Relaxed crystal structures

CuGaSi2As4 (I-42m), relaxed in r2SCAN+rVV10:
{"group": "I-42m", "cell": {"a": 5.471, "c": 11.139}, "sites": [["Cu", "2a", 0, 0, 0], ["Si", "4d", 0, 0.5, 0.25], ["Ga", "2b", 0, 0, 0.5], ["As", "8i", 0.242, 0.242, 0.1238]]}
